Relaxed structures: amorphous Fe59B21P20

A learned potential made each cell by melting and quenching, and DFT then relaxed it at 0 K.

A cell of the glass, with its volume free (B20Fe58P20), relaxed in r2SCAN:
98
Lattice="10.0695 0 0 0 10.0695 0 0 0 10.0695" pbc="T T T"
Fe 3.749 5.856 0.184
B 7.271 1.571 0.546
Fe 3.995 3.424 0.549
Fe 1.165 6.281 0.453
B 2.071 4.316 0.641
Fe 5.153 8.1 0.564
Fe 7.628 9.586 0.707
Fe 5.263 0.824 0.756
Fe 1.525 2.218 0.889
Fe 2.708 9.983 0.956
Fe 9.114 2.231 1.08
Fe 6.709 3.379 1.32
B 9.471 5.649 1.343
Fe 8.982 7.611 1.502
B 8.587 4.212 1.578
Fe 6.682 6.317 1.802
Fe 9.968 0.056 1.863
B 4.406 9.472 1.932
Fe 3.065 7.835 2.035
B 4.647 6.587 2.071
Fe 0.559 4.114 2.237
B 1.707 0.955 2.435
P 4.944 2.447 2.385
Fe 2.744 5.475 2.388
Fe 7.352 1.083 2.61
P 0.762 6.636 2.586
B 1.641 9.254 2.586
Fe 6.218 8.712 2.665
B 8.325 9.244 2.805
B 0.339 1.973 2.876
Fe 4.899 4.718 2.876
Fe 3.575 0.832 3.17
Fe 2.553 3.147 3.176
P 7.034 4.583 3.191
B 7.931 7.565 3.294
Fe 8.674 3.103 3.512
Fe 8.885 5.781 3.456
B 4.229 8.956 3.584
Fe 9.911 8.228 3.908
B 2.414 8.543 3.954
Fe 3.772 6.922 4.234
Fe 1.282 0.196 4.278
B 3.39 4.748 4.29
Fe 6.49 6.58 4.349
Fe 5.63 0.517 4.436
Fe 9.088 0.708 4.467
Fe 1.317 5.471 4.508
Fe 4.661 2.872 4.602
B 5.38 8.418 4.707
P 7.202 2.012 4.806
Fe 7.439 8.891 4.787
Fe 0.735 2.801 4.866
P 2.666 1.584 5.15
P 9.455 4.56 5.335
Fe 7.036 4.177 5.382
Fe 3.581 9.462 5.535
Fe 4.874 5.194 5.648
Fe 1.556 7.749 5.667
Fe 9.078 6.781 5.927
Fe 2.882 3.606 6.062
P 2.872 5.97 6.235
P 9.022 9.149 6.246
B 5.754 9.351 6.192
P 4.903 1.357 6.385
Fe 8.907 2.563 6.436
Fe 5.037 7.497 6.531
B 5.285 3.46 6.558
P 6.827 6.167 6.605
Fe 0.427 0.717 6.704
Fe 7.195 0.696 6.697
B 1.242 2.583 6.969
Fe 1.035 4.768 7.108
B 6.934 3.118 7.163
Fe 2.926 1.111 7.351
P 2.029 9.157 7.351
Fe 8.426 4.805 7.489
Fe 7.199 8.598 7.816
Fe 0.041 8.392 7.883
Fe 3.954 4.664 8.01
Fe 2.205 6.94 8.189
Fe 4.968 9.739 8.169
Fe 5.268 2.374 8.328
P 9.925 6.285 8.356
P 4.278 7.573 8.618
P 9.981 2.185 8.689
Fe 2.179 3.084 8.695
Fe 6.032 6.282 8.651
Fe 7.805 2.792 8.937
P 6.876 0.641 8.964
B 2.045 5.088 9.074
Fe 1.209 0.371 9.195
P 3.438 1.391 9.543
P 5.929 4.266 9.482
Fe 0.078 4.198 9.721
P 9.586 9.019 9.915
Fe 8.083 5.385 9.953
P 7.286 7.496 9.969
P 2.246 8.122 10.043

A cell of the glass, with its volume free (B22Fe60P20), relaxed in r2SCAN:
102
Lattice="10.2197 0 0 0 10.2197 0 0 0 10.2197" pbc="T T T"
B 1.747 1.7 0.042
Fe 3.626 7.585 0.06
B 4.643 4.318 0.175
Fe 0.029 2.934 0.266
B 4.686 0.399 0.737
B 1.682 8.633 0.82
Fe 9.644 8.567 0.773
Fe 8.685 5.928 0.892
B 1.313 4.594 0.966
Fe 0.989 6.579 0.984
B 3.082 1.187 1.054
Fe 8.19 1.641 1.083
B 7.647 9.689 1.145
Fe 3.248 5.389 1.269
B 3.952 3.39 1.429
P 6.644 6.708 1.418
B 6.293 0.792 1.481
P 7.777 3.84 1.517
Fe 1.075 0.387 1.56
Fe 5.773 8.832 1.557
B 2.569 7.372 1.923
Fe 3.331 9.357 1.851
Fe 2.004 2.825 2.008
B 4.294 7.443 2.135
Fe 4.619 1.689 2.366
Fe 5.632 4.377 2.391
Fe 10.022 4.536 2.418
B 6.602 2.23 2.489
P 10.017 2.236 2.521
B 9.792 6.684 2.457
P 9.35 9.924 2.529
Fe 8.106 7.958 2.678
B 2.718 0.903 2.765
Fe 0.895 8.364 2.903
B 3.981 5.935 3.105
Fe 7.275 0.258 3.221
Fe 1.725 5.792 3.187
Fe 7.876 5.567 3.322
Fe 5.771 6.9 3.498
Fe 3.557 3.868 3.581
Fe 8.121 2.912 3.769
B 2.513 9.737 3.751
Fe 4.841 9.758 3.815
Fe 3.2 7.849 3.925
Fe 0.81 0.767 3.995
B 6.714 8.678 4.111
Fe 0.906 3.381 4.281
Fe 5.741 1.991 4.547
Fe 9.937 6.655 4.49
Fe 3.156 1.555 4.595
Fe 9.019 9.194 4.66
P 9.277 4.512 4.884
P 8.218 1.05 5.218
Fe 3.754 5.853 5.192
Fe 1.261 8.908 5.341
P 1.594 5.201 5.353
Fe 7.555 7.197 5.393
P 4.655 3.781 5.56
Fe 5.213 7.956 5.58
P 6.951 3.456 5.792
P 1.133 1.949 5.928
Fe 6.703 9.799 5.852
P 4.678 0.45 5.971
P 3.097 8.016 6.192
Fe 9.147 2.764 6.341
Fe 6.041 5.521 6.254
Fe 2.68 3.47 6.358
P 9.521 7.828 6.416
Fe 9.955 0.34 6.657
Fe 9.472 5.457 6.898
Fe 1.382 6.774 6.933
Fe 2.7 0.673 6.99
Fe 6.548 1.52 7.322
B 6.103 7.401 7.308
Fe 4.025 6.739 7.787
Fe 4.713 9.122 7.847
Fe 7.302 4.049 7.928
P 2.47 5.023 7.941
P 1.319 9.448 7.86
P 7.327 9.178 8.039
Fe 7.841 6.661 8.135
P 3.469 2.259 8.209
Fe 4.593 4.233 8.158
Fe 1.092 2.249 8.25
B 5.938 5.842 8.3
P 9.471 3.71 8.369
Fe 9.445 8.711 8.405
Fe 8.637 1.515 8.654
Fe 0.74 5.074 9.233
Fe 1.576 7.717 9.153
P 9.688 6.837 9.402
Fe 5.96 7.622 9.497
Fe 0.266 0.367 9.567
P 6.847 2.555 9.556
B 4.621 5.854 9.649
Fe 2.773 10.086 9.601
Fe 6.455 0.189 9.709
B 8.467 9.874 9.803
Fe 2.605 3.585 9.901
B 4.717 9.247 9.932
Fe 4.722 2.249 10.02
Fe 6.571 5.008 10.102

A cell of the glass, with its volume free (B20Fe58P20), relaxed in r2SCAN:
98
Lattice="10.0592 0 0 0 10.0592 0 0 0 10.0592" pbc="T T T"
B 4.047 6.323 0.065
Fe 0.526 1.69 0.16
Fe 8.024 2.284 0.219
B 9.758 3.465 0.362
Fe 2.849 8.045 0.47
Fe 6.759 9.649 0.533
Fe 2.964 2.471 0.798
Fe 2.341 5.408 1.024
Fe 6.41 5.903 1.045
P 0.837 7.242 0.963
Fe 8.59 7.43 1.028
P 5.117 1.148 1.267
P 4.376 4.278 1.374
Fe 0.55 9.454 1.357
Fe 8.547 4.526 1.504
P 4.801 8.393 1.496
Fe 3.097 10.05 1.916
B 1.327 1.4 2.007
Fe 1 3.564 2.055
Fe 9.216 1.359 2.305
P 7.325 2.751 2.266
Fe 4.236 6.296 2.311
P 8.35 9.234 2.309
Fe 0.043 5.92 2.522
B 7.948 6.199 2.609
Fe 5.144 2.7 2.846
Fe 2.206 7.502 2.929
Fe 6.319 7.51 2.86
B 1.948 5.308 3.134
Fe 5.258 9.977 3.094
Fe 6.779 4.691 3.347
Fe 2.868 1.91 3.396
B 4.751 4.554 3.458
B 0.789 2.115 3.62
Fe 1.232 0.103 3.659
Fe 9.154 3.359 3.84
Fe 7.078 1.388 4.021
Fe 8.513 7.637 4.011
P 0.437 8.247 4.034
B 8.646 5.466 4.133
B 5.292 6.023 4.239
P 3.366 9.743 4.315
B 3.79 3.441 4.402
P 6.628 8.969 4.534
P 9.383 1.068 4.556
Fe 1.633 3.722 4.62
Fe 3.34 5.533 4.562
Fe 0.718 6.132 4.729
Fe 4.706 7.915 4.869
Fe 4.621 1.524 5.167
B 7.695 4.225 5.154
Fe 6.957 6.176 5.348
Fe 5.602 3.84 5.428
Fe 2.14 8.257 5.528
Fe 8.135 9.797 5.788
Fe 2.099 0.97 5.912
B 6.514 1.048 5.894
Fe 9.547 4.532 6.001
Fe 8.175 2.388 6.157
P 8.583 7.603 6.22
P 2.258 5.815 6.388
Fe 3.332 3.342 6.514
Fe 4.767 5.82 6.546
P 0.774 2.71 6.616
Fe 5.266 9.818 6.941
P 4.093 7.946 6.984
P 0.774 9.227 6.989
Fe 6.473 7.725 7.144
Fe 0.422 6.959 7.205
B 3.804 1.246 7.255
Fe 7.18 4.479 7.334
Fe 5.745 2.173 7.399
B 7.286 0.632 7.458
Fe 9.601 0.956 7.707
B 5.03 4.028 7.715
Fe 1.35 4.554 7.835
P 9.126 5.47 8.012
Fe 2.802 9.499 7.955
B 7.707 2.246 8.226
Fe 8.498 8.892 8.229
Fe 2.107 2.058 8.419
B 4.074 2.632 8.442
Fe 9.46 3.266 8.414
Fe 2.713 6.762 8.445
B 6.399 9.593 8.585
Fe 5.551 5.761 8.839
Fe 3.365 4.46 9.07
Fe 0.657 8.426 9.126
Fe 4.495 0.714 9.242
B 6.577 1.265 9.174
Fe 4.883 8.226 9.182
P 7.023 7.546 9.414
P 7.189 4.266 9.672
B 1.393 3.634 9.806
P 2.17 0.203 9.913
Fe 5.396 3.007 9.947
Fe 0.231 5.409 9.889
P 9 0.17 10.02

A cell of the glass, with its volume free (B22Fe60P20), relaxed in r2SCAN:
102
Lattice="10.1962 0 0 0 10.1962 0 0 0 10.1962" pbc="T T T"
B 5.646 8.592 0.018
Fe 4.21 6.981 0.282
B 9.996 9.51 0.541
Fe 6.632 0.109 0.551
P 7.521 2.322 0.686
Fe 1.584 0.083 0.882
P 2.772 1.909 1.031
Fe 6.739 7.074 0.966
Fe 7.587 4.799 1.194
P 2.891 8.628 1.245
Fe 5.306 2.267 1.541
Fe 5.047 4.883 1.465
Fe 10.011 5.102 1.495
Fe 0.396 2.386 1.582
Fe 2.549 4.05 1.759
Fe 8.385 9.183 1.841
Fe 0.694 7.893 1.853
B 10.021 0.358 2.006
P 8.727 6.926 2.024
Fe 4.946 8.695 1.957
B 5.157 6.719 2.429
Fe 7.972 1.368 2.623
P 5.978 0.31 2.65
P 1.654 5.93 2.651
Fe 3.502 0.568 2.8
P 8.831 3.445 2.783
B 6.629 5.809 2.778
P 4.364 3.579 3.174
Fe 2.708 8.071 3.359
P 1.879 2.509 3.458
Fe 6.691 3.896 3.48
Fe 6.851 7.788 3.492
Fe 1.273 10.119 3.521
B 9.334 10.08 3.533
Fe 0.477 4.159 3.621
Fe 3.65 5.733 3.895
B 4.742 7.602 3.853
Fe 8.549 5.693 3.973
Fe 9.392 8.038 3.976
Fe 10.041 1.721 4.276
Fe 5.415 1.828 4.331
Fe 4.897 9.569 4.379
Fe 7.509 9.916 4.428
Fe 1.198 6.315 4.725
B 2.923 9.628 4.925
Fe 6.003 5.987 4.968
Fe 7.717 2.152 5.135
Fe 2.789 1.461 5.199
P 1.302 8.384 5.183
B 7.847 7.465 5.295
B 9.547 3.368 5.374
Fe 4.242 3.841 5.443
B 10.025 5.008 5.432
B 6.244 3.705 5.468
Fe 1.538 3.557 5.683
Fe 3.641 7.691 5.662
B 6.156 0.493 5.856
B 2.622 5.618 5.86
Fe 9.692 9.55 5.927
Fe 7.994 4.465 6.129
Fe 6.188 8.486 6.059
P 0.849 1.032 6.154
B 4.173 5.681 6.347
Fe 9.39 6.694 6.376
Fe 4.283 0.19 6.604
B 1.093 5.568 6.603
B 7.163 6.667 6.789
B 5.196 6.886 6.832
P 7.849 0.262 6.85
Fe 9.246 2.109 7.074
Fe 6.128 2.337 7.07
P 3.748 2.52 7.119
Fe 2.075 9.438 7.078
Fe 5.884 4.888 7.315
B 4.536 8.474 7.436
Fe 10.085 4.283 7.562
Fe 2.65 4.545 7.653
P 0.328 8.026 7.747
Fe 1.664 2.103 7.819
Fe 8.227 8.34 7.809
B 7.814 3.572 7.989
Fe 3.272 6.893 8.095
Fe 6.035 9.917 8.184
Fe 8.013 5.692 8.487
Fe 6.011 7.409 8.555
Fe 0.025 10.131 8.738
Fe 7.857 1.347 8.872
P 2.378 0.496 9.059
Fe 3.914 9.156 9.25
P 5.434 1.475 9.379
P 0.071 2.022 9.371
Fe 6.362 3.521 9.434
Fe 3.722 2.916 9.468
P 10.016 5.533 9.502
Fe 1.607 8.201 9.582
Fe 8.904 3.574 9.743
P 5.92 5.575 9.681
B 7.287 8.562 9.723
Fe 1.28 3.879 9.788
P 3.122 5.13 9.836
Fe 9.317 7.649 9.92
B 8.502 9.704 9.87
